Relaxed point defects in CdSb2O6 (P321)

Each is one defect in a periodic cell, named by the atoms that it adds and removes. Nearby atoms may have rearranged, and its site needn't be the most stable one. Unless it was free, the lattice is the bulk crystal's, which may come from another functional.

One O vacancy (Cd9O53Sb18, charge +1, atomic moments summing to 0.7 μB), loosely relaxed in r2SCAN+rVV10:
80
Lattice="4.4517 -7.7105 4.8383 -8.9033 0 4.8383 -4.4517 -7.7105 -4.8383" pbc="T T T"
Sb -3.09 -10.049 -2.394
Sb -7.131 -7.717 -2.441
Sb -3.104 -5.417 -2.433
O -7.472 -9.375 -1.382
O -8.553 -6.767 -1.369
O -1.591 -4.586 -1.393
O -4.42 -4.305 -1.399
O -3.195 -11.755 -1.301
O -1.489 -9.531 -1.286
O -4.46 -9.328 -1.169
O -5.846 -6.923 -1.16
O -3.048 -6.924 -1.161
Cd -1.622 -12.607 -0.036
Cd -6.136 -10.559 -0.013
Cd -10.027 -7.73 -0.016
Sb -4.452 -7.723 -0.014
Cd -1.127 -7.673 -0.004
Cd -6.103 -4.873 0.013
Cd -1.608 -2.885 0.016
O -3.031 -8.596 1.114
O -1.388 -0.815 1.144
O -0.01 -13.832 1.152
O -11.949 -8.527 1.173
O -5.811 -8.522 1.197
O -4.425 -6.129 1.155
O -4.366 -11.152 1.328
O 0.339 -8.65 1.338
O -7.466 -6.05 1.349
O -10.401 -5.948 1.343
O -3.2 -3.678 1.332
O -6.02 -3.079 1.301
O -2.972 -13.724 1.356
O -7.638 -11.366 1.382
O -10.464 -10.806 1.383
O -8.567 -8.65 1.363
O -1.492 -5.933 1.38
O 0.088 -3.459 1.388
Sb -7.533 -13.074 2.441
Sb -4.437 -12.863 2.404
Sb -8.889 -10.27 2.44
Sb 0.052 -10.29 2.414
Sb -7.14 -7.7 2.429
Sb 1.758 -7.701 2.434
Sb -3.107 -5.376 2.422
Sb -8.907 -5.138 2.401
Sb -4.448 -2.569 2.386
Sb -7.549 -2.337 2.396
Sb -3.281 -9.967 2.491
Sb 0.001 -5.142 2.457
O -1.556 -9.511 3.33
O -3.145 -11.735 3.416
O -5.987 -12.297 3.484
O -8.817 -11.963 3.512
O -7.466 -9.356 3.501
O 1.439 -9.399 3.478
O -8.576 -6.752 3.481
O 0.324 -6.785 3.512
O -1.582 -4.621 3.51
O -4.397 -4.26 3.462
O -7.658 -4.04 3.464
O -5.945 -1.786 3.454
O -7.496 -14.609 3.685
O -4.551 -9.292 3.741
O -5.863 -6.878 3.703
O -3.086 -6.935 3.663
O 3.07 -6.925 3.683
O -8.884 -1.618 3.668
Cd -1.18 -7.722 4.833
Cd -6.121 -4.813 4.841
Sb -8.882 -0.025 4.834
Cd -6.134 -10.568 4.872
Sb -4.48 -7.656 4.882
O -5.847 -8.498 6.028
O -3.067 -8.518 5.97
O -4.442 -6.059 6.021
O -7.695 -11.427 6.134
O -4.372 -11.164 6.162
O 0.33 -8.641 6.162
O -7.463 -6.031 6.229
O -1.493 -5.931 6.197

One Sb vacancy (Cd9O54Sb17, charge -5), loosely relaxed in r2SCAN+rVV10:
80
Lattice="4.4517 -7.7105 4.8383 -8.9033 0 4.8383 -4.4517 -7.7105 -4.8383" pbc="T T T"
Sb -3.078 -10.037 -2.371
Sb -7.15 -7.734 -2.372
Sb -3.122 -5.358 -2.371
O -3.156 -11.786 -1.318
O -1.421 -9.578 -1.257
O -7.585 -9.396 -1.255
O -8.63 -6.794 -1.321
O -1.567 -4.549 -1.321
O -4.343 -4.149 -1.254
O -4.406 -9.377 -1.005
O -5.918 -6.915 -1.003
O -3.027 -6.837 -1.005
Cd -1.439 -12.885 0.021
Cd -6.113 -10.569 0.007
Cd -10.442 -7.725 0.019
Sb -4.449 -7.709 0.023
Cd -1.139 -7.72 0.009
Cd -6.094 -4.838 0.007
Cd -1.468 -2.517 0.021
O -5.844 -8.523 1.192
O -3.048 -8.511 1.19
O -4.457 -6.095 1.19
O -7.649 -11.388 1.34
O 0.34 -8.64 1.342
O -6.038 -3.098 1.34
O -3.037 -13.767 1.385
O -0.02 -13.768 1.424
O -4.38 -11.161 1.366
O -1.541 -10.868 1.352
O -8.64 -8.649 1.351
O -11.914 -8.523 1.418
O -7.473 -6.042 1.364
O -10.403 -5.904 1.385
O -1.495 -5.925 1.367
O -3.168 -3.611 1.352
O 0.092 -3.461 1.385
O -1.42 -0.844 1.421
Sb -7.556 -13.142 2.402
Sb -4.451 -12.879 2.424
Sb -8.893 -10.306 2.425
Sb 0.02 -10.258 2.427
Sb -3.073 -10.08 2.384
Sb -7.19 -7.713 2.383
Sb 1.813 -7.68 2.404
Sb -3.084 -5.333 2.384
Sb -8.925 -5.123 2.423
Sb 0.029 -5.129 2.426
Sb -4.478 -2.563 2.426
Sb -7.604 -2.303 2.403
O -7.431 -14.685 3.404
O -5.998 -12.271 3.45
O -1.506 -9.457 3.446
O -7.438 -9.381 3.445
O 3.086 -6.794 3.401
O -4.406 -4.286 3.445
O -7.626 -4.087 3.449
O -9.002 -1.639 3.406
O -8.758 -11.965 3.501
O -3.174 -11.771 3.47
O 1.395 -9.313 3.499
O -8.604 -6.782 3.469
O 0.276 -6.771 3.452
O -1.569 -4.575 3.469
O -5.982 -1.847 3.5
O -4.435 -9.325 3.604
O -5.857 -6.913 3.605
O -3.057 -6.89 3.604
Cd -6.073 -10.582 4.836
Sb -4.449 -7.708 4.767
Cd -1.151 -7.677 4.84
Cd -6.129 -4.868 4.837
O -3.045 -8.577 5.83
O -5.901 -8.493 5.833
O -4.4 -6.057 5.828
O -4.312 -11.246 6.087
O -7.583 -6.062 6.087
O -1.457 -5.818 6.087
O -7.588 -11.302 6.243
O 0.232 -8.632 6.242
O -5.993 -3.199 6.245

One Sb vacancy (Cd9O54Sb17, charge -4, atomic moments summing to 0.9 μB), loosely relaxed in r2SCAN+rVV10:
80
Lattice="4.4517 -7.7105 4.8383 -8.9033 0 4.8383 -4.4517 -7.7105 -4.8383" pbc="T T T"
Sb -3.096 -10.039 -2.361
Sb -7.143 -7.728 -2.371
Sb -3.102 -5.364 -2.361
O -3.146 -11.791 -1.319
O -1.442 -9.559 -1.274
O -7.559 -9.392 -1.272
O -8.633 -6.799 -1.323
O -1.562 -4.531 -1.318
O -4.354 -4.182 -1.28
O -4.421 -9.364 -1.021
O -5.901 -6.906 -1.021
O -3.028 -6.852 -1.018
Cd -1.459 -12.884 0.016
Cd -6.117 -10.573 0.014
Cd -10.4 -7.71 0.013
Sb -4.452 -7.707 0.034
Cd -1.138 -7.716 0.014
Cd -6.098 -4.837 0.012
Cd -1.476 -2.529 0.024
O -5.856 -8.517 1.188
O -3.049 -8.524 1.186
O -4.448 -6.089 1.188
O -7.663 -11.389 1.341
O -1.548 -10.891 1.35
O 0.341 -8.65 1.336
O -3.153 -3.61 1.349
O -6.03 -3.09 1.339
O -3.03 -13.759 1.398
O 0.031 -13.817 1.379
O -4.392 -11.166 1.37
O -8.652 -8.635 1.353
O -11.955 -8.513 1.383
O -7.472 -6.032 1.372
O -10.391 -5.911 1.4
O -1.488 -5.927 1.369
O 0.081 -3.454 1.398
O -1.39 -0.793 1.383
Sb -7.572 -13.144 2.4
Sb -4.463 -12.879 2.429
Sb -8.904 -10.298 2.419
Sb 0.017 -10.272 2.414
Sb -3.08 -10.088 2.387
Sb -7.195 -7.708 2.39
Sb 1.812 -7.695 2.402
Sb -3.078 -5.332 2.389
Sb -8.914 -5.11 2.434
Sb 0.031 -5.135 2.431
Sb -4.464 -2.559 2.417
Sb -7.588 -2.289 2.4
O -7.472 -14.687 3.44
O -1.502 -9.472 3.44
O -7.45 -9.382 3.445
O 3.1 -6.856 3.445
O -4.401 -4.276 3.444
O -8.966 -1.595 3.444
O -6.02 -12.295 3.463
O -8.798 -11.972 3.481
O -3.192 -11.773 3.482
O 1.41 -9.345 3.478
O -8.598 -6.767 3.483
O 0.295 -6.779 3.459
O -1.562 -4.584 3.481
O -7.632 -4.054 3.467
O -5.965 -1.818 3.484
O -4.438 -9.327 3.608
O -5.859 -6.91 3.61
O -3.058 -6.889 3.609
Cd -6.079 -10.584 4.832
Sb -4.452 -7.71 4.763
Cd -1.148 -7.686 4.832
Cd -6.124 -4.858 4.835
O -3.043 -8.56 5.842
O -5.893 -8.504 5.843
O -4.419 -6.066 5.845
O -4.323 -11.221 6.109
O -7.558 -6.059 6.106
O -1.47 -5.841 6.104
O -7.614 -11.341 6.216
O 0.268 -8.634 6.221
O -6.017 -3.146 6.219

One interstitial O atom (Cd9O55Sb18, charge -2), loosely relaxed in r2SCAN+rVV10:
82
Lattice="4.4517 -7.7105 4.8383 -8.9033 0 4.8383 -4.4517 -7.7105 -4.8383" pbc="T T T"
Sb -4.495 -7.659 -4.728
O -5.388 -6.56 -3.155
Sb -6.988 -7.622 -2.539
Sb -3.067 -5.408 -2.537
Sb -3.092 -10.038 -2.413
O -4.38 -4.301 -1.45
O -1.479 -9.458 -1.375
O -7.397 -9.327 -1.424
O -8.522 -6.759 -1.422
O -1.561 -4.67 -1.356
O -3.156 -11.75 -1.335
O -4.431 -9.309 -1.152
O -3.1 -6.885 -1.188
O -6.048 -7.017 -0.803
Cd -10.064 -7.626 -0.066
Cd -1.617 -2.938 -0.081
Cd -6.149 -10.527 -0.005
Sb -4.455 -7.709 0.035
Cd -1.156 -7.673 -0.021
Cd -6.066 -4.835 -0.012
Cd -1.636 -12.644 0.085
O -1.433 -1.086 1.041
O -3.316 -13.763 1.134
O -3.026 -8.524 1.148
O -11.958 -8.5 1.201
O -4.395 -6.103 1.196
O -10.466 -10.782 1.334
O -1.553 -10.81 1.313
O -8.55 -8.63 1.338
O -5.745 -8.581 1.303
O 0.34 -8.641 1.314
O -3.188 -3.678 1.326
O -7.644 -11.391 1.384
O -4.435 -11.118 1.378
O -10.209 -5.968 1.412
O -7.359 -6.009 1.446
O -1.466 -5.911 1.365
O 0.111 -3.47 1.362
O -5.989 -3.106 1.39
Sb -4.506 -12.864 2.375
Sb -8.892 -10.269 2.404
Sb 0.024 -10.275 2.388
Sb -3.09 -10.061 2.401
Sb -7.107 -7.722 2.428
Sb 1.779 -7.72 2.4
Sb -3.066 -5.35 2.43
Sb 0.046 -5.135 2.432
Sb -4.382 -2.516 2.395
Sb -7.604 -13.136 2.474
Sb -8.82 -5.132 2.481
Sb -7.518 -2.285 2.463
O -8.912 -11.972 3.448
O -3.18 -11.792 3.426
O 0.307 -6.804 3.426
O -6.04 -12.375 3.529
O -1.481 -9.497 3.455
O -7.453 -9.392 3.482
O 1.425 -9.366 3.466
O -8.502 -6.774 3.545
O -1.531 -4.589 3.494
O -4.32 -4.214 3.493
O -7.608 -4.012 3.548
O -5.885 -1.757 3.489
O -4.404 -9.332 3.686
O -5.81 -6.923 3.695
O -3.029 -6.891 3.673
O 3.046 -6.92 3.674
O -8.863 -1.607 3.713
Cd -6.021 -10.587 4.822
Sb -4.413 -7.712 4.837
Cd -6.038 -4.839 4.841
Cd -1.109 -7.675 4.861
O -8.023 -13.612 5.327
O -3.012 -8.581 5.912
O -5.81 -8.522 5.994
O -4.455 -6.096 5.963
O -7.538 -11.287 6.229
O -4.323 -11.15 6.246
O 0.361 -8.621 6.162
O -7.421 -6.033 6.204
O -1.589 -5.894 6.179
O -3.107 -7.147 8.235

One interstitial O atom (Cd9O55Sb18, charge -1, atomic moments summing to 0.9 μB), loosely relaxed in r2SCAN+rVV10:
82
Lattice="4.4517 -7.7105 4.8383 -8.9033 0 4.8383 -4.4517 -7.7105 -4.8383" pbc="T T T"
O -5.112 -6.048 -2.597
Sb -7.057 -7.662 -2.454
Sb -3.083 -10.034 -2.441
Sb -3.203 -5.414 -2.413
O -3.142 -11.75 -1.367
O -1.471 -9.472 -1.406
O -7.408 -9.365 -1.413
O -8.572 -6.779 -1.414
O -1.587 -4.64 -1.349
O -4.422 -9.307 -1.174
O -4.228 -4.098 -1.173
O -3.04 -6.918 -1.09
O -6.071 -7.091 -0.805
Cd -1.582 -12.594 0.043
Cd -6.092 -10.542 -0.013
Cd -10.042 -7.671 -0.032
Cd -1.132 -7.707 -0.003
Cd -6.043 -4.872 -0.042
Cd -1.655 -2.873 -0.041
Sb -4.424 -7.741 0.059
O -11.956 -8.513 1.129
O -1.339 -0.757 1.089
O -3.014 -8.557 1.168
O -4.411 -6.113 1.195
O -3.095 -13.774 1.26
O -7.632 -11.387 1.316
O -8.535 -8.653 1.294
O 0.337 -8.657 1.341
O -5.745 -8.587 1.294
O -5.972 -3.134 1.333
O 1.234 -11.379 1.389
O -4.373 -11.155 1.357
O -1.538 -10.833 1.389
O -10.41 -5.982 1.413
O -7.454 -6.035 1.374
O -1.468 -5.931 1.377
O -3.133 -3.664 1.38
O 0.067 -3.431 1.364
Sb -7.556 -13.11 2.386
Sb -4.46 -12.859 2.389
Sb -8.887 -10.28 2.361
Sb -3.08 -10.07 2.432
Sb -7.125 -7.716 2.403
Sb 1.774 -7.694 2.373
Sb -3.068 -5.369 2.434
Sb -8.924 -5.165 2.432
Sb 0.03 -5.124 2.426
Sb -4.4 -2.55 2.395
Sb -7.514 -2.378 2.373
Sb 0.029 -10.259 2.465
O -8.864 -11.978 3.395
O -5.921 -1.788 3.446
O -6.035 -12.358 3.488
O -3.185 -11.793 3.472
O -1.493 -9.462 3.484
O -7.469 -9.393 3.454
O 1.481 -9.321 3.465
O -8.551 -6.797 3.491
O 0.351 -6.766 3.46
O -1.535 -4.609 3.509
O -4.353 -4.247 3.474
O -7.639 -4.065 3.469
O 3.095 -6.912 3.597
O -8.875 -1.67 3.628
O -4.432 -9.361 3.682
O -5.83 -6.927 3.673
O -3.035 -6.915 3.666
Cd -6.125 -10.601 4.843
Sb -4.43 -7.737 4.81
Cd -1.105 -7.693 4.85
Cd -6.074 -4.856 4.806
O -8.391 -13.673 5.351
O -3.035 -8.594 5.918
O -4.431 -6.112 5.939
O -5.837 -8.521 5.963
O -1.499 -5.891 6.139
O -6.018 -3.084 6.136
O -4.38 -11.189 6.183
O 0.391 -8.649 6.157
O -7.46 -6.026 6.166
O -2.99 -7.095 8.223
Sb -4.384 -7.737 9.541

One interstitial Sb atom (Cd9O54Sb19, charge +5), loosely relaxed in r2SCAN+rVV10:
82
Lattice="4.4517 -7.7105 4.8383 -8.9033 0 4.8383 -4.4517 -7.7105 -4.8383" pbc="T T T"
Sb -3.151 -10.034 -2.38
Sb -7.13 -7.722 -2.393
Sb -3.177 -5.354 -2.426
O -7.489 -9.484 -1.514
O -1.574 -4.655 -1.479
O -4.412 -4.236 -1.367
O -3.311 -11.687 -1.269
O -1.617 -9.416 -1.247
O -4.52 -9.23 -1.243
O -8.826 -6.864 -1.183
O -3.106 -6.882 -1.188
O -5.94 -6.897 -1.112
Cd -1.556 -2.903 -0.123
Cd -5.861 -10.615 0.005
Sb -4.483 -7.683 0.003
Sb -10.218 -7.63 0.015
Cd -1.15 -7.596 0.023
Cd -6.092 -4.792 -0.031
Cd -1.812 -12.574 0.103
O -11.837 -8.484 1.051
O -5.976 -8.514 1.099
O -4.529 -6.089 1.144
O -3.179 -3.722 1.119
O -0.053 -13.82 1.177
O -3.128 -8.499 1.165
O -1.393 -0.825 1.187
O -8.88 -8.562 1.257
O -10.397 -6.067 1.264
O -7.491 -5.99 1.271
O 0.1 -3.426 1.342
O -6.12 -2.913 1.27
O -1.621 -10.799 1.394
O 0.299 -8.621 1.357
O -1.513 -5.89 1.359
O -4.388 -11.137 1.473
O -10.448 -10.868 1.511
O -3.09 -13.727 1.594
O -7.605 -11.179 1.592
Sb -4.391 -2.531 1.989
Sb -3.147 -5.382 2.341
Sb -8.873 -5.067 2.346
Sb -0.024 -10.251 2.412
Sb -7.138 -7.602 2.38
Sb -7.615 -2.211 2.398
Sb -7.575 -13.03 2.471
Sb -3.112 -9.987 2.488
Sb 1.707 -7.688 2.459
Sb -0.053 -5.109 2.468
Sb -4.517 -12.777 2.574
Sb -8.988 -10.271 2.773
O -4.566 -4.2 3.174
O -8.575 -6.686 3.426
O -1.687 -4.533 3.449
O -7.641 -3.932 3.434
O -1.499 -9.438 3.511
O 1.433 -9.369 3.486
O -7.559 -9.194 3.496
O -5.912 -1.545 3.531
O -6.102 -12.291 3.622
O -8.872 -12.02 3.632
O -3.275 -11.697 3.618
O 0.335 -6.693 3.572
O -4.472 -9.239 3.722
O -5.858 -6.838 3.651
O -3.111 -6.82 3.675
O 3.063 -6.836 3.669
O -8.916 -1.544 3.698
O -7.415 -14.624 3.806
Cd -1.236 -7.577 4.798
Cd -6.372 -4.975 4.831
Cd -4.394 -2.828 4.8
Cd -6.134 -10.439 4.873
Sb 4.357 -7.677 4.857
Sb -4.482 -7.619 4.853
O -5.867 -8.399 6.015
O -4.438 -5.926 5.969
O 0.332 -8.49 6.102
O -3.093 -8.341 6.083
O -7.673 -11.373 6.175
O -4.424 -11.066 6.191
O -7.562 -6.036 6.245
O -1.521 -5.832 6.271

One interstitial Sb atom (Cd9O54Sb19, charge +3), loosely relaxed in r2SCAN+rVV10:
82
Lattice="4.4517 -7.7105 4.8383 -8.9033 0 4.8383 -4.4517 -7.7105 -4.8383" pbc="T T T"
Sb -7.166 -7.69 -2.459
Sb -3.15 -10.019 -2.373
Sb -3.187 -5.332 -2.378
O -8.679 -6.762 -1.352
O -1.599 -4.628 -1.361
O -3.286 -11.7 -1.289
O -4.459 -4.226 -1.346
O -1.612 -9.448 -1.203
O -4.515 -9.255 -1.188
O -5.928 -6.916 -1.155
O -3.118 -6.875 -1.158
Cd -1.573 -2.853 -0.071
Cd -5.96 -10.576 -0.014
Sb -4.505 -7.681 0.012
Sb -10.164 -7.467 0.01
Cd -6.191 -4.9 -0.05
Cd -1.736 -12.546 0.056
Cd -1.19 -7.62 0.059
O -11.932 -8.524 1.119
O -5.965 -8.495 1.125
O -6.154 -3.041 1.148
O -0.027 -13.817 1.182
O -3.13 -8.471 1.179
O -4.537 -6.08 1.158
O -3.205 -3.706 1.156
O -1.404 -0.817 1.173
O -7.568 -6.06 1.334
O -3.05 -13.707 1.421
O 1.222 -11.357 1.375
O -4.39 -11.096 1.393
O -1.611 -10.776 1.381
O 0.295 -8.608 1.372
O -10.438 -5.918 1.353
O -1.531 -5.891 1.379
O 0.093 -3.434 1.35
O -7.64 -11.206 1.544
O -10.424 -10.847 1.538
O -8.712 -8.641 1.543
Sb -4.49 -2.535 1.984
Sb -7.572 -13.027 2.436
Sb -4.48 -12.768 2.436
Sb -0.03 -10.237 2.429
Sb -3.161 -5.349 2.367
Sb -7.601 -2.275 2.351
Sb -3.117 -9.976 2.461
Sb -7.158 -7.667 2.465
Sb 1.72 -7.683 2.451
Sb -8.906 -5.099 2.456
Sb -0.046 -5.106 2.454
Sb -8.935 -10.24 2.813
O -4.531 -4.17 3.262
O -5.904 -1.692 3.271
O -3.077 -1.73 3.292
O -3.269 -11.692 3.53
O -1.514 -9.405 3.485
O 1.435 -9.362 3.483
O -8.581 -6.709 3.533
O 0.324 -6.701 3.54
O -1.669 -4.533 3.456
O -7.63 -3.969 3.456
O -6.048 -12.328 3.556
O -8.822 -12.004 3.64
O -7.468 -9.266 3.651
O -4.477 -9.253 3.705
O 3.057 -6.862 3.68
O -5.858 -6.838 3.672
O -3.125 -6.815 3.676
O -8.878 -1.561 3.675
O -7.477 -14.573 3.752
Cd -1.242 -7.571 4.779
Cd -4.479 -2.575 4.815
Cd -6.093 -10.534 4.892
Sb 4.387 -7.693 4.857
Sb -4.486 -7.642 4.852
Cd -6.282 -4.926 4.861
O 0.329 -8.526 6.024
O -5.855 -8.429 6.028
O -3.091 -8.399 6.027
O -4.451 -5.967 5.975
O -4.439 -11.136 6.219
O -7.531 -6.024 6.239
O -1.531 -5.825 6.197

One interstitial Sb atom (Cd9O54Sb19, charge +4, atomic moments summing to 0.9 μB), loosely relaxed in r2SCAN+rVV10:
82
Lattice="4.4517 -7.7105 4.8383 -8.9033 0 4.8383 -4.4517 -7.7105 -4.8383" pbc="T T T"
Sb -3.154 -10.029 -2.383
Sb -7.142 -7.709 -2.413
Sb -3.175 -5.347 -2.412
O -7.51 -9.467 -1.519
O -1.586 -4.639 -1.431
O -4.425 -4.233 -1.362
O -3.306 -11.692 -1.276
O -1.616 -9.423 -1.237
O -4.519 -9.241 -1.223
O -3.108 -6.879 -1.175
O -8.758 -6.838 -1.243
O -5.931 -6.902 -1.128
Cd -1.573 -2.881 -0.095
Cd -5.884 -10.599 0
Sb -4.489 -7.684 0.005
Sb -10.182 -7.602 0.02
Cd -1.164 -7.602 0.035
Cd -6.119 -4.828 -0.036
Cd -1.784 -12.563 0.086
O -11.869 -8.509 1.072
O -5.966 -8.508 1.108
O -4.532 -6.087 1.146
O -3.205 -3.701 1.143
O -0.044 -13.821 1.181
O -3.126 -8.492 1.168
O -6.142 -2.954 1.213
O -1.393 -0.823 1.186
O 1.229 -11.367 1.346
O -10.408 -6.017 1.303
O -7.515 -6.007 1.294
O 0.095 -3.436 1.341
O -4.386 -11.126 1.45
O -1.617 -10.791 1.391
O -8.803 -8.594 1.355
O 0.3 -8.617 1.359
O -1.525 -5.885 1.364
O -3.07 -13.715 1.535
O -10.436 -10.862 1.518
O -7.597 -11.189 1.593
Sb -4.45 -2.515 2.005
Sb -3.159 -5.362 2.345
Sb -0.023 -10.248 2.417
Sb -7.152 -7.625 2.401
Sb -8.892 -5.076 2.381
Sb -7.613 -2.231 2.379
Sb -7.574 -13.035 2.468
Sb -4.501 -12.777 2.534
Sb -3.113 -9.983 2.48
Sb 1.711 -7.686 2.456
Sb -0.056 -5.106 2.464
Sb -8.968 -10.253 2.783
O -4.576 -4.201 3.197
O -1.688 -4.527 3.45
O -7.644 -3.945 3.438
O -5.897 -1.615 3.425
O -1.5 -9.421 3.496
O 1.434 -9.365 3.482
O -8.579 -6.692 3.461
O -6.079 -12.307 3.607
O -8.859 -12.008 3.636
O -3.268 -11.694 3.591
O -7.527 -9.214 3.553
O 0.323 -6.698 3.557
O -4.469 -9.241 3.72
O -5.862 -6.84 3.653
O -3.117 -6.812 3.671
O 3.055 -6.845 3.677
O -8.907 -1.553 3.69
O -7.44 -14.609 3.781
Sb -4.485 -7.618 4.85
Cd -1.243 -7.572 4.796
Cd -6.356 -4.962 4.835
Cd -4.394 -2.796 4.812
Cd -6.122 -10.466 4.875
Sb 4.37 -7.683 4.855
O -5.861 -8.405 6.019
O -4.443 -5.928 5.963
O 0.335 -8.499 6.069
O -3.096 -8.352 6.064
O -4.437 -11.085 6.2
O -7.555 -6.032 6.246
O -1.521 -5.83 6.249

O in place of one Cd atom (Cd8O55Sb18, charge +2), loosely relaxed in r2SCAN+rVV10:
81
Lattice="4.4517 -7.7105 4.8383 -8.9033 0 4.8383 -4.4517 -7.7105 -4.8383" pbc="T T T"
Sb -3.104 -5.401 -2.477
Sb -3.16 -10.017 -2.435
Sb -6.99 -7.874 -2.426
O -1.512 -9.447 -1.397
O -1.589 -4.631 -1.38
O -4.364 -4.272 -1.408
O -3.192 -11.736 -1.345
O -7.454 -9.429 -1.3
O -3.066 -6.894 -1.163
O -4.494 -9.313 -1.148
O -5.884 -6.926 -1.135
O -8.737 -7.01 -0.855
Cd -6.09 -10.619 0.027
Sb -13.241 -7.726 -0.029
O -9.473 -7.699 -0.007
Sb -4.428 -7.705 -0.001
Cd -1.12 -7.661 -0.029
Cd -6.019 -4.787 -0.042
Cd -1.649 -2.898 -0.037
Cd -1.742 -12.653 0.06
O -8.735 -8.385 0.848
O -5.884 -8.494 1.131
O -3.052 -8.527 1.148
O -1.345 -0.853 1.092
O -0.034 -13.842 1.153
O -11.956 -8.505 1.21
O -4.464 -6.119 1.183
O 0.34 -8.652 1.319
O -7.448 -5.971 1.268
O -10.409 -5.897 1.287
O -6.017 -3.081 1.328
O -7.716 -11.378 1.36
O -4.374 -11.137 1.361
O -1.605 -10.862 1.368
O -1.492 -5.944 1.376
O -3.206 -3.663 1.368
O 0.044 -3.464 1.367
O -4.121 -0.908 1.462
O -3.122 -13.839 1.697
Sb -8.94 -5.091 2.342
Sb -7.603 -13.123 2.446
Sb 0.005 -10.285 2.378
Sb -3.089 -10.014 2.434
Sb 1.768 -7.713 2.438
Sb -7.025 -7.545 2.386
Sb -3.093 -5.386 2.43
Sb 0.008 -5.147 2.439
Sb -7.541 -2.322 2.421
Sb -4.549 -12.735 2.466
Sb -9.016 -10.396 2.451
Sb -4.473 -2.605 2.451
O -7.577 -9.274 3.16
O -8.59 -6.787 3.34
O -7.664 -4.074 3.44
O -6.102 -12.233 3.508
O -8.886 -12.009 3.526
O -3.263 -11.747 3.548
O -1.482 -9.5 3.477
O 1.424 -9.388 3.467
O 0.366 -6.755 3.54
O -1.567 -4.63 3.511
O -4.39 -4.3 3.49
O -5.946 -1.819 3.506
O -7.47 -14.619 3.64
O -4.477 -9.29 3.65
O -5.817 -6.874 3.713
O -3.035 -6.917 3.685
O 3.07 -6.934 3.715
O -8.886 -1.618 3.665
Cd -6.156 -10.469 4.84
Cd -6.14 -4.85 4.832
Sb -4.412 -7.706 4.856
Cd -1.115 -7.721 4.857
O -5.853 -8.491 5.97
O -3.025 -8.509 5.989
O -4.46 -6.094 5.993
O -7.671 -11.379 6.135
O -4.401 -11.091 6.175
O -7.481 -6.061 6.202
O -6.071 -3.105 6.164
O -1.493 -5.932 6.262

O in place of one Cd atom (Cd8O55Sb18, charge -2), loosely relaxed in r2SCAN+rVV10:
81
Lattice="4.4517 -7.7105 4.8383 -8.9033 0 4.8383 -4.4517 -7.7105 -4.8383" pbc="T T T"
Sb -3.104 -10.041 -2.417
Sb -7.087 -7.739 -2.446
Sb -3.093 -5.391 -2.44
O -7.41 -9.411 -1.398
O -4.398 -4.281 -1.378
O -3.226 -11.751 -1.312
O -1.508 -9.501 -1.345
O -1.588 -4.597 -1.343
O -5.807 -6.903 -1.167
O -8.434 -6.689 -1.199
O -4.442 -9.323 -1.131
O -3.053 -6.89 -1.132
O -9.517 -7.447 -0.743
Cd -1.631 -12.58 -0.01
Cd -6.121 -10.544 0.022
Sb -13.258 -7.732 -0.014
Sb -4.438 -7.706 0.012
Cd -1.146 -7.707 -0.009
Cd -6.095 -4.856 0.009
Cd -1.653 -2.876 0.015
O -1.378 -0.814 1.123
O 0.001 -13.83 1.153
O -11.98 -8.535 1.21
O -5.823 -8.502 1.169
O -3.042 -8.51 1.171
O -4.435 -6.094 1.17
O -7.664 -11.393 1.34
O 1.224 -11.368 1.341
O -8.559 -8.665 1.334
O -10.442 -5.922 1.336
O -6.018 -3.091 1.31
O -3.007 -13.732 1.399
O -4.391 -11.134 1.364
O -1.587 -10.818 1.357
O 0.309 -8.638 1.38
O -7.433 -6.031 1.385
O -1.507 -5.928 1.388
O -3.234 -3.633 1.385
O 0.048 -3.464 1.387
Sb -7.58 -13.086 2.425
Sb -4.474 -12.816 2.423
Sb -8.914 -10.253 2.385
Sb -0.007 -10.289 2.417
Sb -3.102 -10.028 2.429
Sb -7.188 -7.733 2.399
Sb -3.116 -5.349 2.434
Sb -8.95 -5.182 2.37
Sb -7.565 -2.369 2.421
Sb 1.753 -7.713 2.455
Sb -0.008 -5.141 2.456
Sb -4.505 -2.534 2.484
O -6.048 -12.274 3.467
O -8.851 -11.948 3.469
O -3.202 -11.731 3.493
O -1.496 -9.479 3.48
O -7.472 -9.39 3.51
O 1.415 -9.391 3.496
O -8.596 -6.776 3.487
O 0.308 -6.774 3.523
O -1.584 -4.604 3.517
O -4.403 -4.271 3.497
O -7.718 -4.098 3.461
O -6.036 -1.94 3.549
O -7.598 -14.621 3.57
O -4.455 -9.308 3.671
O -5.879 -6.929 3.675
O -3.079 -6.896 3.677
O 3.035 -6.945 3.726
O -8.915 -1.635 3.672
Sb -4.477 -7.701 4.841
Cd -6.157 -4.847 4.809
Cd -6.115 -10.566 4.85
Cd -1.185 -7.719 4.867
O -5.868 -8.504 6.011
O -3.092 -8.547 5.975
O -4.47 -6.082 5.967
O -4.399 -11.164 6.176
O 0.281 -8.609 6.249
O -7.479 -6.046 6.234
O -1.503 -5.937 6.21
O -6.05 -3.176 6.237
